Relaxed structures: In0.125Ga0.875As0.625Sb0.375/In0.0625Al0.5625Ga0.375As0.375Sb0.625 on InP(001)

Each layer is strained to the substrate's lattice, and an alloy is one quasirandom cell.

A superlattice of the two layers (Al15As27Ga29In4Sb21), relaxed in r2SCAN:
96
Lattice="8.3226 0 0 0 8.3226 0 0 0 35.8464" pbc="T T T"
Ga 8.284 0.073 0.721
Ga 4.185 8.313 0.708
Ga 8.309 4.088 0.831
Ga 4.167 4.164 0.808
As 2.07 0.021 2.076
As 6.24 0 2.109
As 2.073 4.134 2.207
As 6.242 4.149 2.205
Ga 6.228 2.033 3.542
Ga 1.997 6.287 3.505
Ga 6.305 6.274 3.494
Ga 2.091 2.027 3.581
As 8.293 1.983 4.926
As 8.292 6.342 4.933
As 4.192 1.979 4.961
Sb 4.172 6.322 5.006
Ga 8.243 0.009 6.424
In 8.253 4.16 6.422
Ga 4.263 0.11 6.553
In 4.253 4.035 6.57
Sb 2.053 0.045 8.002
As 6.29 0.038 7.987
Sb 2.043 4.125 8.195
As 6.301 4.133 8.175
Ga 6.255 6.288 9.432
Ga 6.345 2.042 9.536
Ga 2.088 6.3 9.598
Ga 1.958 2.027 9.716
Sb 4.188 2.046 11.104
As 8.275 2.045 11.111
Sb 4.207 6.275 11.109
Sb 8.292 6.274 11.097
Ga 8.301 4.058 12.548
Ga 8.304 0.099 12.624
Ga 4.176 0.008 12.737
Ga 4.181 4.152 12.659
As 2.04 4.132 13.975
As 6.282 4.124 14
As 2.038 0.029 14.062
As 6.283 0.035 14.061
Ga 6.35 6.223 15.335
Ga 1.967 6.205 15.376
Ga 2.056 2.119 15.46
Ga 6.269 2.098 15.455
As 4.178 2.124 16.821
Sb 4.187 6.21 16.813
As 8.289 6.204 16.845
As 8.31 2.111 16.886
Al 4.189 0.119 18.226
Al 8.298 8.305 18.19
Ga 8.232 4.167 18.331
Al 4.271 4.052 18.356
Sb 6.249 0.027 19.85
Sb 2.084 4.205 19.829
Sb 2.082 8.258 19.758
As 6.243 4.118 19.865
Al 6.158 6.138 21.315
Al 6.258 2.166 21.425
In 2.05 2.04 21.536
Al 2.195 6.263 21.451
As 4.289 2.077 22.923
As 4.22 6.248 22.866
Sb 8.295 6.247 22.904
As 8.184 2.07 22.976
Al 4.281 0.005 24.316
Ga 4.191 4.163 24.262
Ga 8.307 4.062 24.384
Ga 8.196 0.093 24.455
Sb 2.107 0.038 25.891
As 6.19 0.045 25.898
Sb 2.123 4.123 25.88
Sb 6.21 4.154 25.911
Al 6.228 6.373 27.329
Ga 6.15 2.007 27.436
Ga 2.192 2.095 27.546
Al 2.075 6.229 27.454
As 4.212 2.081 28.984
Sb 8.291 2.073 29.005
Sb 4.209 6.24 28.992
Sb 8.257 6.238 28.996
Al 4.189 0.114 30.457
Al 4.296 4.045 30.503
Ga 8.169 4.159 30.619
Al 8.295 8.307 30.606
Sb 2.104 4.201 31.983
As 6.181 4.11 32.132
Sb 2.132 8.273 32.075
Sb 6.188 0.035 32.176
Al 6.107 6.118 33.602
Al 6.219 2.188 33.733
Al 2.225 6.203 33.676
In 2.078 2.111 33.783
Sb 8.312 6.2 35.096
As 4.256 2.119 35.247
As 8.207 2.123 35.213
As 4.183 6.194 35.169
